Relaxed point defects in Ag2HgSiTeS3 (Cm)

Each is one defect in a periodic cell, named by the atoms that it adds and removes. Nearby atoms may have rearranged, and its site needn't be the most stable one. Unless it was free, the lattice is the bulk crystal's, which may come from another functional.

One Te vacancy (Ag16Hg8S24Si8Te7), relaxed in r2SCAN+rVV10:
63
Lattice="-8.2308 -7.8897 -0.0456 8.2308 -7.8897 0.0456 0.2384 23.669 11.6984" pbc="T T T"
Ag 0.237 -14.189 0.051
Ag -4.103 -10.241 0.093
Ag -4.103 -5.539 0.093
Ag 0.237 -1.59 0.051
S -1.964 -9.583 1.352
S -1.964 -6.196 1.352
S 6.237 -6.127 1.437
S -1.993 -1.762 1.392
S 2.129 -10.142 1.474
S 2.129 -5.637 1.474
S -6.129 -5.807 1.565
S 2.101 -2.083 1.61
Si -2.319 0 2.458
Si -6.32 -4.03 2.632
Si -2.215 -7.89 2.667
Si 1.91 -3.86 2.677
Hg 1.923 -7.89 2.853
Hg -2.273 -4.159 2.901
Hg 5.958 -3.731 2.947
S 4.222 0 3.763
S 0.145 -3.808 3.922
S -3.826 0 3.895
Hg -0.058 0 3.924
S 0.145 3.808 3.922
Te -4.503 3.924 4.415
Te -0.327 7.89 4.381
Te 3.728 3.965 4.46
Ag 4.502 1.513 5.728
Ag -3.728 6.377 5.682
Ag 0.395 -2.247 5.835
Ag 0.395 2.247 5.835
Ag 0.286 5.508 5.782
Ag 0.286 10.272 5.782
Ag -3.793 1.604 5.864
Ag 4.438 6.286 5.91
S 2.347 1.696 7.247
S -1.768 2.177 7.213
S -1.849 5.645 7.219
S -5.884 6.194 7.202
S 2.252 6.181 7.24
S 2.252 9.598 7.24
S -1.849 10.134 7.219
S 6.463 5.713 7.258
Si -1.987 3.918 8.466
Si -6.119 7.89 8.483
Si 2.073 7.89 8.516
Si -1.987 11.861 8.466
Hg 2.122 3.942 8.69
Hg -2.009 7.89 8.674
Hg 2.122 11.837 8.69
Hg 6.18 7.89 8.785
S 4.511 11.746 9.749
S -3.72 11.923 9.703
S 0.376 15.779 9.747
S 0.352 7.89 9.764
Te -0.146 11.81 10.207
Te -4.319 15.779 10.215
Te -0.146 19.748 10.207
Te 3.966 15.779 10.263
Ag 4.452 13.357 11.697
Ag 0.444 14.157 11.683
Ag 0.444 17.402 11.683
Ag 4.452 18.202 11.697
